Relaxed structures: Fr2Zn2Te3

In Fr2Zn2Te3, one Te atom in 15 (3-fold site) was replaced by Sb or Bi. All runs used one cell of 35 atoms, in which the atoms and the lattice relaxed.

Fr2Zn2Te3 (P-1), relaxed in r2SCAN (our DFT code):
{"group": "P-1", "cell": {"a": 4.525, "b": 7.881, "c": 8.586, "alpha": 72.02, "beta": 74.73, "gamma": 73.32}, "sites": [["Fr", "2i", 0.4331, 0.7822, 0.3519], ["Te", "1a", 0, 0, 0], ["Te", "2i", 0.1948, 0.3901, 0.2204], ["Zn", "2i", 0.1918, 0.6768, 0.9396]]}

Fr2Zn2Te3 (P-1), relaxed in PBEsol (our DFT code):
{"group": "P-1", "cell": {"a": 4.462, "b": 7.79, "c": 8.422, "alpha": 71.93, "beta": 74.65, "gamma": 73.37}, "sites": [["Fr", "2i", 0.4353, 0.7799, 0.3496], ["Te", "1a", 0, 0, 0], ["Te", "2i", 0.1924, 0.3902, 0.2251], ["Zn", "2i", 0.1932, 0.6752, 0.9384]]}

Fr2Zn2Te3 (P-1), relaxed in SOGGA (VASP):
{"group": "P-1", "cell": {"a": 4.431, "b": 7.717, "c": 8.396, "alpha": 71.98, "beta": 74.72, "gamma": 73.33}, "sites": [["Fr", "2i", 0.4351, 0.7809, 0.3492], ["Te", "1a", 0, 0, 0], ["Te", "2i", 0.1916, 0.3897, 0.2274], ["Zn", "2i", 0.1943, 0.673, 0.9387]]}

Fr2Zn2Te3 (P-1), relaxed in HSE06 (our DFT code):
{"group": "P-1", "cell": {"a": 4.54, "b": 7.925, "c": 8.615, "alpha": 71.52, "beta": 74.73, "gamma": 73.36}, "sites": [["Fr", "2i", 0.4337, 0.7836, 0.3491], ["Te", "1a", 0, 0, 0], ["Te", "2i", 0.1949, 0.3892, 0.221], ["Zn", "2i", 0.192, 0.6771, 0.9389]]}

Sb substituting for Te (3-fold site) in Fr2Zn2Te3 (P-1), 1 in 15, relaxed in r2SCAN (our DFT code):
35
Lattice="-6.3177 4.4535 7.4416 -8.4165 -6.6787 0.2068 10.5057 -4.4418 7.0119" pbc="T T T"
Fr -2.533 -2.299 1.447
Zn -7.222 -6.675 2.537
Te 2.681 -2.223 2.777
Te -5.735 -4.457 2.994
Te -0.562 -4.438 4.433
Te -0.573 0.003 4.446
Te -8.976 -2.238 4.676
Zn 0.924 -6.666 4.896
Zn 0.915 -2.224 4.916
Zn -7.514 -4.458 5.112
Zn -7.608 0.134 5.127
Fr -3.716 -2.241 5.629
Fr 4.621 -4.396 5.659
Fr -3.699 -6.62 5.85
Fr -3.826 2.174 5.751
Te 2.098 -6.642 7.241
Te 2.118 -2.044 7.211
Te -6.278 -4.364 7.44
Te -6.264 -0.225 7.412
Te -6.277 4.4 7.44
Fr -0.417 -8.913 8.833
Fr -0.402 -4.378 8.85
Fr -0.434 0.052 8.923
Fr -8.905 -2.249 9.112
Zn 3.304 -6.636 9.594
Zn 3.12 -2.234 9.707
Zn -5.088 -4.479 9.818
Zn -5.115 0.019 9.751
Te 4.779 -4.434 9.961
Te -3.636 -6.692 10.179
Te -3.639 -2.212 10.222
Sb 1.37 -2.215 11.711
Te -6.871 -4.427 11.907
Zn 2.901 -0.127 12.137
Fr -1.744 -4.46 12.971

Sb substituting for Te (3-fold site) in Fr2Zn2Te3 (P-1), 1 in 15, relaxed in PBEsol (our DFT code):
35
Lattice="-6.1699 4.4 7.3709 -8.2332 -6.6071 0.1985 10.252 -4.3569 6.9197" pbc="T T T"
Fr -2.44 -2.362 1.365
Zn -7.069 -6.592 2.511
Te 2.633 -2.202 2.758
Te -5.573 -4.413 2.973
Te -0.577 -4.372 4.343
Te -0.6 0.011 4.386
Te -8.836 -2.214 4.606
Zn 0.901 -6.576 4.8
Zn 0.888 -2.199 4.873
Zn -7.377 -4.408 5.039
Zn -7.431 0.103 5.051
Fr -3.59 -2.22 5.435
Fr 4.456 -4.252 5.679
Fr -3.798 2.059 5.665
Fr -3.559 -6.444 5.807
Te 2.059 -1.765 7.139
Te 2.003 -6.492 7.152
Te -6.139 -0.46 7.312
Te -6.143 -4.194 7.356
Te -6.119 4.242 7.362
Fr -0.37 -8.809 8.71
Fr -0.349 -4.227 8.754
Fr -0.419 0.124 8.957
Fr -8.794 -2.253 9.077
Zn 3.203 -6.553 9.474
Zn 3.031 -2.194 9.591
Zn -4.993 0.018 9.612
Zn -4.963 -4.409 9.718
Te 4.678 -4.362 9.819
Te -3.529 -6.61 10.057
Te -3.506 -2.176 10.109
Sb 1.291 -2.164 11.607
Te -6.762 -4.35 11.77
Zn 2.836 -0.083 11.975
Fr -1.781 -4.392 12.84

Sb substituting for Te (3-fold site) in Fr2Zn2Te3 (P-1), 1 in 15, relaxed in SOGGA (VASP):
35
Lattice="-6.1586 4.3752 7.3344 -8.194 -6.5646 0.2148 10.1847 -4.3252 6.8399" pbc="T T T"
Fr -2.446 -2.363 1.345
Zn -7.041 -6.545 2.521
Te 2.629 -2.185 2.736
Te -5.538 -4.383 2.971
Te -0.599 -4.343 4.297
Te -0.623 0.012 4.353
Te -8.827 -2.199 4.597
Zn 0.886 -6.533 4.747
Zn 0.871 -2.186 4.825
Zn -7.355 -4.379 5.012
Zn -7.406 0.106 5.013
Fr -3.576 -2.2 5.401
Fr 4.42 -4.213 5.619
Fr -3.779 2.038 5.626
Fr -3.547 -6.39 5.785
Te 1.977 -6.427 7.094
Te 2.033 -1.731 7.083
Te -6.124 -4.139 7.318
Te -6.128 -0.472 7.265
Te -6.102 4.176 7.323
Fr -0.378 -8.759 8.618
Fr -0.374 -4.19 8.691
Fr -0.439 0.137 8.884
Fr -8.777 -2.231 9.035
Zn 3.158 -6.511 9.416
Zn 2.983 -2.177 9.528
Zn -4.994 0.026 9.556
Zn -4.962 -4.372 9.678
Te 4.639 -4.327 9.731
Te -3.526 -6.568 9.988
Te -3.495 -2.153 10.045
Sb 1.227 -2.142 11.524
Te -6.775 -4.316 11.705
Zn 2.794 -0.076 11.862
Fr -1.82 -4.357 12.758

Sb substituting for Te (3-fold site) in Fr2Zn2Te3 (P-1), 1 in 15, relaxed in HSE06 (our DFT code):
35
Lattice="-6.2936 4.4997 7.4515 -8.4399 -6.7332 0.1512 10.5569 -4.4456 7.0734" pbc="T T T"
Fr -2.496 -2.433 1.299
Zn -7.24 -6.726 2.494
Te 2.663 -2.274 2.77
Te -5.746 -4.502 2.98
Te -0.538 -4.46 4.411
Te -0.52 0.03 4.49
Te -9.005 -2.273 4.633
Zn 0.952 -6.707 4.903
Zn 0.95 -2.257 4.949
Zn -7.516 -4.475 5.116
Zn -7.603 0.076 5.085
Fr -3.628 -2.217 5.411
Fr -3.876 2.105 5.682
Fr 4.586 -4.335 5.769
Fr -3.656 -6.512 6.003
Te 2.137 -1.841 7.238
Te 2.094 -6.604 7.267
Te -6.25 -4.061 7.443
Te -6.261 -0.5 7.387
Te -6.213 4.29 7.443
Fr -0.274 -9.009 8.793
Fr -0.295 -4.305 8.903
Fr -0.319 0.157 9.065
Fr -9.013 -2.264 9.238
Zn 3.329 -6.687 9.606
Zn 3.158 -2.241 9.703
Zn -5.079 -0.002 9.723
Zn -5.046 -4.467 9.829
Te 4.816 -4.46 9.968
Te -3.621 -6.706 10.157
Te -3.577 -2.205 10.25
Sb 1.457 -2.218 11.785
Te -6.837 -4.423 11.93
Zn 2.971 -0.087 12.205
Fr -1.797 -4.455 13.021

Bi substituting for Te (3-fold site) in Fr2Zn2Te3 (P-1), 1 in 15, relaxed in r2SCAN (our DFT code):
35
Lattice="-6.3009 4.4814 7.481 -8.3851 -6.7154 0.2122 10.4486 -4.4493 7.0124" pbc="T T T"
Fr -2.573 -2.36 1.48
Zn -7.182 -6.668 2.535
Te 2.669 -2.217 2.789
Te -5.713 -4.456 3.037
Te -0.55 -4.437 4.43
Te -0.564 0.023 4.446
Te -8.955 -2.257 4.676
Zn 0.931 -6.659 4.903
Zn 0.917 -2.214 4.923
Zn -7.495 -4.474 5.147
Zn -7.566 0.094 5.133
Fr -3.661 -2.218 5.631
Fr 4.492 -4.401 5.704
Fr -3.797 2.153 5.722
Fr -3.71 -6.594 5.917
Te 2.092 -6.835 7.246
Te 2.055 -1.96 7.242
Te -6.263 -0.257 7.446
Te -6.273 -4.223 7.475
Te -6.253 4.254 7.492
Fr -0.443 -9.031 8.821
Fr -0.362 -4.435 8.813
Fr -0.442 0.143 8.977
Fr -8.915 -2.224 9.243
Zn 3.257 -6.639 9.596
Zn 3.101 -2.221 9.706
Zn -5.088 -4.473 9.848
Zn -5.082 0.036 9.779
Te 4.739 -4.442 9.974
Te -3.642 -6.701 10.195
Te -3.619 -2.208 10.264
Bi 1.286 -2.201 11.763
Te -6.852 -4.403 11.953
Zn 2.889 -0.054 12.181
Fr -1.77 -4.575 12.987

Bi substituting for Te (3-fold site) in Fr2Zn2Te3 (P-1), 1 in 15, relaxed in PBEsol (our DFT code):
35
Lattice="-6.1766 4.4225 7.3781 -8.2377 -6.631 0.1963 10.2544 -4.3669 6.9117" pbc="T T T"
Fr -2.536 -2.411 1.387
Zn -7.055 -6.558 2.488
Te 2.642 -2.181 2.746
Te -5.581 -4.385 2.996
Te -0.574 -4.354 4.344
Te -0.575 0.044 4.39
Te -8.837 -2.223 4.605
Zn 0.915 -6.529 4.815
Zn 0.892 -2.172 4.843
Zn -7.436 0.098 5.041
Zn -7.363 -4.403 5.074
Fr -3.571 -2.172 5.445
Fr -3.748 2.057 5.624
Fr 4.343 -4.318 5.656
Fr -3.637 -6.431 5.853
Te 2.061 -6.812 7.136
Te 2.027 -1.811 7.137
Te -6.154 -0.397 7.327
Te -6.14 -4.04 7.376
Te -6.127 4.082 7.386
Fr -0.403 -8.951 8.678
Fr -0.271 -4.351 8.663
Fr -0.394 0.199 8.897
Fr -8.795 -2.206 9.165
Zn 3.19 -6.514 9.466
Zn 3.032 -2.165 9.58
Zn -4.969 0.042 9.623
Zn -4.973 -4.386 9.732
Te 4.673 -4.345 9.818
Te -3.552 -6.609 10.031
Te -3.49 -2.161 10.125
Bi 1.206 -2.135 11.62
Te -6.758 -4.304 11.797
Zn 2.835 -0.006 12.004
Fr -1.77 -4.552 12.773

Bi substituting for Te (3-fold site) in Fr2Zn2Te3 (P-1), 1 in 15, relaxed in SOGGA (VASP):
35
Lattice="-6.1651 4.3927 7.3331 -8.2043 -6.585 0.2094 10.1967 -4.3324 6.834" pbc="T T T"
Fr -2.532 -2.398 1.372
Zn -7.033 -6.509 2.492
Te 2.64 -2.161 2.719
Te -5.549 -4.352 2.983
Te -0.593 -4.321 4.305
Te -0.596 0.042 4.356
Te -8.827 -2.207 4.589
Zn 0.905 -6.48 4.754
Zn 0.883 -2.157 4.796
Zn -7.341 -4.375 5.036
Zn -7.418 0.105 4.993
Fr -3.563 -2.155 5.411
Fr 4.305 -4.282 5.607
Fr -3.742 2.04 5.588
Fr -3.627 -6.377 5.82
Te 2.037 -6.772 7.072
Te 2.009 -1.778 7.084
Te -6.126 -3.997 7.33
Te -6.147 -0.403 7.272
Te -6.117 4.044 7.337
Fr -0.423 -8.891 8.599
Fr -0.282 -4.315 8.587
Fr -0.408 0.21 8.828
Fr -8.775 -2.186 9.109
Zn 3.154 -6.465 9.398
Zn 2.995 -2.15 9.524
Zn -4.97 0.046 9.562
Zn -4.974 -4.355 9.679
Te 4.645 -4.308 9.726
Te -3.545 -6.568 9.955
Te -3.477 -2.143 10.043
Bi 1.147 -2.113 11.534
Te -6.767 -4.272 11.72
Zn 2.803 -0.006 11.88
Fr -1.791 -4.52 12.674

Bi substituting for Te (3-fold site) in Fr2Zn2Te3 (P-1), 1 in 15, relaxed in HSE06 (our DFT code):
35
Lattice="-6.2981 4.5066 7.4703 -8.4296 -6.7493 0.1689 10.53 -4.4574 7.0646" pbc="T T T"
Fr -2.567 -2.447 1.379
Zn -7.225 -6.682 2.486
Te 2.667 -2.242 2.781
Te -5.735 -4.475 3.01
Te -0.535 -4.439 4.434
Te -0.524 0.054 4.478
Te -8.995 -2.266 4.64
Zn 0.957 -6.664 4.914
Zn 0.947 -2.214 4.938
Zn -7.508 -4.467 5.133
Zn -7.593 0.081 5.107
Fr -3.618 -2.217 5.52
Fr -3.827 2.094 5.684
Fr 4.478 -4.4 5.773
Fr -3.718 -6.552 5.982
Te 2.132 -6.885 7.26
Te 2.097 -1.879 7.26
Te -6.28 -0.455 7.424
Te -6.266 -4.063 7.473
Te -6.227 4.168 7.475
Fr -0.348 -9.12 8.778
Fr -0.247 -4.425 8.81
Fr -0.356 0.187 9.03
Fr -8.985 -2.25 9.293
Zn 3.308 -6.651 9.612
Zn 3.155 -2.206 9.728
Zn -5.07 0.03 9.749
Zn -5.054 -4.454 9.856
Te 4.799 -4.445 9.986
Te -3.629 -6.703 10.171
Te -3.579 -2.193 10.27
Bi 1.352 -2.194 11.815
Te -6.839 -4.39 11.961
Zn 2.948 -0.019 12.235
Fr -1.776 -4.612 12.99
